Relaxed structures from a DFT study of Ta(cyclo[CCHCHCHCH]) adsorbed on N-terminated ε-TaN(10-11)

They can include metastable forms and reference structures, such as a clean host or a free molecule. Learned potentials proposed many of the starting structures, and made any amorphous part.

A slab (C5H4N48Ta49), relaxed in rev-vdW-DF2 with the first 56 atoms held:
106
Lattice="10.7408 0 0 0 10.4199 0 0 0 27.5" pbc="T T F"
N 3.712 1.023 6
N 9.083 3.628 6
N 3.712 6.233 6
N 9.083 8.838 6
Ta 5.541 0 6.553
Ta 0.17 2.605 6.553
Ta 5.541 5.21 6.553
Ta 0.17 7.815 6.553
Ta 2.224 0 6.961
N 7.594 0.559 6.961
Ta 7.594 2.605 6.961
N 2.224 3.164 6.961
Ta 2.224 5.21 6.961
N 7.594 5.769 6.961
Ta 7.594 7.815 6.961
N 2.224 8.374 6.961
Ta 9.648 0 7.369
Ta 4.277 2.605 7.369
Ta 9.648 5.21 7.369
Ta 4.277 7.815 7.369
N 0.735 1.023 7.922
N 6.106 3.628 7.922
N 0.735 6.233 7.922
N 6.106 8.838 7.922
N 5.292 1.023 8.447
N 10.662 3.628 8.447
N 5.292 6.233 8.447
N 10.662 8.838 8.447
Ta 7.12 0 9
Ta 1.75 2.605 9
Ta 7.12 5.21 9
Ta 1.75 7.815 9
Ta 3.803 0 9.408
N 9.174 0.559 9.408
Ta 9.174 2.605 9.408
N 3.803 3.164 9.408
Ta 3.803 5.21 9.408
N 9.174 5.769 9.408
Ta 9.174 7.815 9.408
N 3.803 8.374 9.408
Ta 0.486 0 9.816
Ta 5.857 2.605 9.816
Ta 0.486 5.21 9.816
Ta 5.857 7.815 9.816
N 2.315 1.023 10.369
N 7.685 3.628 10.369
N 2.315 6.233 10.369
N 7.685 8.838 10.369
N 6.872 1.023 10.894
N 1.501 3.628 10.894
N 6.872 6.233 10.894
N 1.501 8.838 10.894
Ta 8.7 0 11.447
Ta 3.33 2.605 11.447
Ta 8.7 5.21 11.447
Ta 3.33 7.815 11.447
N 0.024 5.772 11.837
Ta 5.396 10.396 11.849
N 0.014 0.561 11.858
Ta 0.022 2.603 11.863
N 5.375 3.155 11.85
Ta 5.383 5.199 11.851
Ta 0.023 7.806 11.86
N 5.385 8.358 11.857
Ta 2.071 -0.001 12.267
Ta 7.425 2.595 12.263
Ta 2.086 5.199 12.287
Ta 7.439 7.822 12.264
N 3.911 1.008 12.788
N 9.246 3.619 12.783
N 3.9 6.231 12.801
N 9.275 8.838 12.811
N 8.419 1.008 13.343
N 8.4 6.22 13.332
N 3.04 8.81 13.331
N 3.059 3.585 13.356
Ta 10.349 0.029 13.937
Ta 4.979 2.585 13.923
Ta 10.262 5.237 13.862
Ta 4.995 7.788 13.933
N 1.648 0.592 14.331
Ta 1.521 2.603 14.302
N 6.989 3.158 14.341
Ta 6.866 5.181 14.257
N 1.607 5.811 14.32
Ta 1.495 7.845 14.298
N 7.01 8.402 14.313
Ta 6.87 10.411 14.267
Ta 3.725 0.016 14.592
Ta 9.063 2.662 14.589
Ta 9.102 7.847 14.611
Ta 3.716 5.141 14.748
N 5.432 6.183 15.129
N 5.373 0.954 15.165
N 0.001 8.833 15.16
N 10.699 3.633 15.306
Ta 1.117 5.021 16.168
C 3.255 5.218 16.897
H 2.825 7.43 17.084
C 2.606 6.412 17.41
H 2.956 3.083 17.577
C 2.663 4.127 17.667
C 1.574 6.047 18.325
C 1.651 4.634 18.524
H 0.896 6.725 18.838
H 1.019 4.056 19.197

A slab (C5H4N48Ta49), relaxed in rev-vdW-DF2 with the first 56 atoms held:
106
Lattice="10.7408 0 0 0 10.4199 0 0 0 27.5" pbc="T T F"
N 3.712 1.023 6
N 9.083 3.628 6
N 3.712 6.233 6
N 9.083 8.838 6
Ta 5.541 0 6.553
Ta 0.17 2.605 6.553
Ta 5.541 5.21 6.553
Ta 0.17 7.815 6.553
Ta 2.224 0 6.961
N 7.594 0.559 6.961
Ta 7.594 2.605 6.961
N 2.224 3.164 6.961
Ta 2.224 5.21 6.961
N 7.594 5.769 6.961
Ta 7.594 7.815 6.961
N 2.224 8.374 6.961
Ta 9.648 0 7.369
Ta 4.277 2.605 7.369
Ta 9.648 5.21 7.369
Ta 4.277 7.815 7.369
N 0.735 1.023 7.922
N 6.106 3.628 7.922
N 0.735 6.233 7.922
N 6.106 8.838 7.922
N 5.292 1.023 8.447
N 10.662 3.628 8.447
N 5.292 6.233 8.447
N 10.662 8.838 8.447
Ta 7.12 0 9
Ta 1.75 2.605 9
Ta 7.12 5.21 9
Ta 1.75 7.815 9
Ta 3.803 0 9.408
N 9.174 0.559 9.408
Ta 9.174 2.605 9.408
N 3.803 3.164 9.408
Ta 3.803 5.21 9.408
N 9.174 5.769 9.408
Ta 9.174 7.815 9.408
N 3.803 8.374 9.408
Ta 0.486 0 9.816
Ta 5.857 2.605 9.816
Ta 0.486 5.21 9.816
Ta 5.857 7.815 9.816
N 2.315 1.023 10.369
N 7.685 3.628 10.369
N 2.315 6.233 10.369
N 7.685 8.838 10.369
N 6.872 1.023 10.894
N 1.501 3.628 10.894
N 6.872 6.233 10.894
N 1.501 8.838 10.894
Ta 8.7 0 11.447
Ta 3.33 2.605 11.447
Ta 8.7 5.21 11.447
Ta 3.33 7.815 11.447
N 0.026 0.581 11.826
Ta 0.008 2.611 11.835
Ta 5.39 10.401 11.85
N 5.382 3.149 11.853
Ta 5.396 5.187 11.853
N 0.018 5.771 11.857
Ta 0.026 7.811 11.864
N 5.382 8.36 11.851
Ta 7.434 2.61 12.265
Ta 2.07 5.206 12.277
Ta 7.436 7.804 12.265
Ta 2.082 10.406 12.259
N 3.904 1.005 12.802
N 9.269 3.63 12.805
N 3.913 6.219 12.795
N 9.257 8.838 12.78
N 8.401 1.015 13.329
N 8.434 6.226 13.35
N 3.035 3.586 13.361
N 3.07 8.798 13.36
Ta 10.269 0.044 13.847
Ta 4.988 2.586 13.919
Ta 10.359 5.23 13.946
Ta 4.991 7.796 13.923
N 1.603 0.591 14.246
N 7.006 3.193 14.317
Ta 6.88 5.203 14.267
N 1.652 5.804 14.337
Ta 1.54 7.808 14.311
N 7.007 8.363 14.342
Ta 6.874 10.384 14.253
Ta 1.533 2.62 14.474
Ta 9.094 2.652 14.602
Ta 3.735 5.211 14.596
Ta 9.101 7.9 14.591
Ta 3.687 10.399 14.687
N 5.42 0.953 15.129
N 10.689 3.649 15.195
N 5.381 6.168 15.159
N 0.036 8.877 15.306
Ta 1.108 10.389 16.144
C 1.961 2.08 16.604
H 4.036 1.135 16.711
C 2.964 1.041 16.933
C 0.912 1.878 17.576
H 10.734 2.46 17.61
C 2.486 0.259 18.069
C 1.238 0.803 18.454
H 3.035 9.889 18.575
H 0.603 0.426 19.257

A slab (C5H4N48Ta49), relaxed in rev-vdW-DF2 with the first 56 atoms held:
106
Lattice="10.7408 0 0 0 10.4199 0 0 0 27.5" pbc="T T F"
N 3.712 1.023 6
N 9.083 3.628 6
N 3.712 6.233 6
N 9.083 8.838 6
Ta 5.541 0 6.553
Ta 0.17 2.605 6.553
Ta 5.541 5.21 6.553
Ta 0.17 7.815 6.553
Ta 2.224 0 6.961
N 7.594 0.559 6.961
Ta 7.594 2.605 6.961
N 2.224 3.164 6.961
Ta 2.224 5.21 6.961
N 7.594 5.769 6.961
Ta 7.594 7.815 6.961
N 2.224 8.374 6.961
Ta 9.648 0 7.369
Ta 4.277 2.605 7.369
Ta 9.648 5.21 7.369
Ta 4.277 7.815 7.369
N 0.735 1.023 7.922
N 6.106 3.628 7.922
N 0.735 6.233 7.922
N 6.106 8.838 7.922
N 5.292 1.023 8.447
N 10.662 3.628 8.447
N 5.292 6.233 8.447
N 10.662 8.838 8.447
Ta 7.12 0 9
Ta 1.75 2.605 9
Ta 7.12 5.21 9
Ta 1.75 7.815 9
Ta 3.803 0 9.408
N 9.174 0.559 9.408
Ta 9.174 2.605 9.408
N 3.803 3.164 9.408
Ta 3.803 5.21 9.408
N 9.174 5.769 9.408
Ta 9.174 7.815 9.408
N 3.803 8.374 9.408
Ta 0.486 0 9.816
Ta 5.857 2.605 9.816
Ta 0.486 5.21 9.816
Ta 5.857 7.815 9.816
N 2.315 1.023 10.369
N 7.685 3.628 10.369
N 2.315 6.233 10.369
N 7.685 8.838 10.369
N 6.872 1.023 10.894
N 1.501 3.628 10.894
N 6.872 6.233 10.894
N 1.501 8.838 10.894
Ta 8.7 0 11.447
Ta 3.33 2.605 11.447
Ta 8.7 5.21 11.447
Ta 3.33 7.815 11.447
N 0.016 0.575 11.816
Ta 5.389 5.195 11.847
Ta 0.011 2.61 11.855
N 5.392 3.154 11.862
N 0.013 5.767 11.867
Ta 0.022 7.808 11.873
N 5.377 8.364 11.854
Ta 5.399 10.404 11.853
Ta 7.46 2.615 12.279
Ta 2.066 5.21 12.264
Ta 7.433 7.805 12.254
Ta 2.072 10.409 12.259
N 3.921 1.014 12.789
N 9.264 3.645 12.805
N 3.898 6.222 12.788
N 9.266 8.839 12.818
N 8.41 0.997 13.35
N 3.048 3.606 13.331
N 3.028 8.79 13.35
N 8.409 6.203 13.361
Ta 10.349 0.038 13.858
Ta 4.998 2.605 13.937
Ta 10.343 5.202 13.935
Ta 4.952 7.82 13.919
N 1.649 0.572 14.302
Ta 1.514 2.589 14.256
N 7.001 3.207 14.308
Ta 6.85 5.205 14.268
N 1.622 5.821 14.311
Ta 1.464 7.822 14.298
N 6.966 8.351 14.291
Ta 6.933 10.367 14.368
Ta 3.73 0.027 14.593
Ta 3.717 5.234 14.593
Ta 8.988 7.889 14.632
Ta 9.073 2.538 14.751
N 5.38 0.946 15.148
N 0.025 3.55 15.137
N 5.355 6.182 15.16
N 10.737 8.88 15.363
Ta 9.63 10.115 16.453
C 8.689 1.871 16.795
H 6.662 0.89 16.969
C 7.689 0.958 17.316
H 0.034 2.221 17.567
C 9.835 1.679 17.665
C 8.22 0.213 18.399
C 9.548 0.675 18.635
H 7.7 9.862 18.963
H 10.216 0.322 19.42

A slab (C5H4N48Ta49), relaxed in rev-vdW-DF2 with the first 56 atoms held:
106
Lattice="10.7408 0 0 0 10.4199 0 0 0 27.5" pbc="T T F"
N 3.712 1.023 6
N 9.083 3.628 6
N 3.712 6.233 6
N 9.083 8.838 6
Ta 5.541 0 6.553
Ta 0.17 2.605 6.553
Ta 5.541 5.21 6.553
Ta 0.17 7.815 6.553
Ta 2.224 0 6.961
N 7.594 0.559 6.961
Ta 7.594 2.605 6.961
N 2.224 3.164 6.961
Ta 2.224 5.21 6.961
N 7.594 5.769 6.961
Ta 7.594 7.815 6.961
N 2.224 8.374 6.961
Ta 9.648 0 7.369
Ta 4.277 2.605 7.369
Ta 9.648 5.21 7.369
Ta 4.277 7.815 7.369
N 0.735 1.023 7.922
N 6.106 3.628 7.922
N 0.735 6.233 7.922
N 6.106 8.838 7.922
N 5.292 1.023 8.447
N 10.662 3.628 8.447
N 5.292 6.233 8.447
N 10.662 8.838 8.447
Ta 7.12 0 9
Ta 1.75 2.605 9
Ta 7.12 5.21 9
Ta 1.75 7.815 9
Ta 3.803 0 9.408
N 9.174 0.559 9.408
Ta 9.174 2.605 9.408
N 3.803 3.164 9.408
Ta 3.803 5.21 9.408
N 9.174 5.769 9.408
Ta 9.174 7.815 9.408
N 3.803 8.374 9.408
Ta 0.486 0 9.816
Ta 5.857 2.605 9.816
Ta 0.486 5.21 9.816
Ta 5.857 7.815 9.816
N 2.315 1.023 10.369
N 7.685 3.628 10.369
N 2.315 6.233 10.369
N 7.685 8.838 10.369
N 6.872 1.023 10.894
N 1.501 3.628 10.894
N 6.872 6.233 10.894
N 1.501 8.838 10.894
Ta 8.7 0 11.447
Ta 3.33 2.605 11.447
Ta 8.7 5.21 11.447
Ta 3.33 7.815 11.447
N 0.016 0.558 11.844
Ta 5.402 10.391 11.847
Ta 0.022 2.602 11.859
N 5.381 3.158 11.853
Ta 5.377 5.204 11.862
N 0.006 5.773 11.854
Ta 0.019 7.813 11.86
N 5.392 8.352 11.869
Ta 2.078 0 12.258
Ta 7.431 2.603 12.262
Ta 2.064 5.203 12.277
Ta 7.448 7.817 12.285
N 3.924 1.004 12.783
N 9.266 3.633 12.79
N 3.883 6.233 12.809
N 9.269 8.841 12.796
N 8.415 1.011 13.321
N 3.075 3.587 13.339
N 3.056 8.821 13.316
N 8.41 6.209 13.41
Ta 10.335 0.028 13.903
Ta 4.988 2.573 13.928
Ta 10.287 5.214 13.887
Ta 4.977 7.785 13.942
N 1.659 0.566 14.314
Ta 1.562 2.568 14.279
N 7 3.158 14.332
Ta 6.835 5.167 14.266
N 1.591 5.82 14.309
Ta 1.523 7.868 14.269
N 6.993 8.396 14.335
Ta 6.893 10.406 14.274
Ta 3.73 0.022 14.594
Ta 9.112 2.62 14.581
Ta 3.687 5.149 14.684
Ta 9.079 7.866 14.701
N 0.03 8.882 15.092
N 5.387 0.948 15.165
N 5.366 6.133 15.168
N 0.032 3.543 15.316
Ta 1.099 5.004 16.165
C 9.998 6.561 16.367
H 8.733 4.78 16.912
H 0.935 8.002 16.951
C 0.46 7.037 17.097
C 9.586 5.415 17.154
C 10.468 5.18 18.23
C 0.745 6.176 18.205
H 10.391 4.36 18.944
H 1.524 6.325 18.949
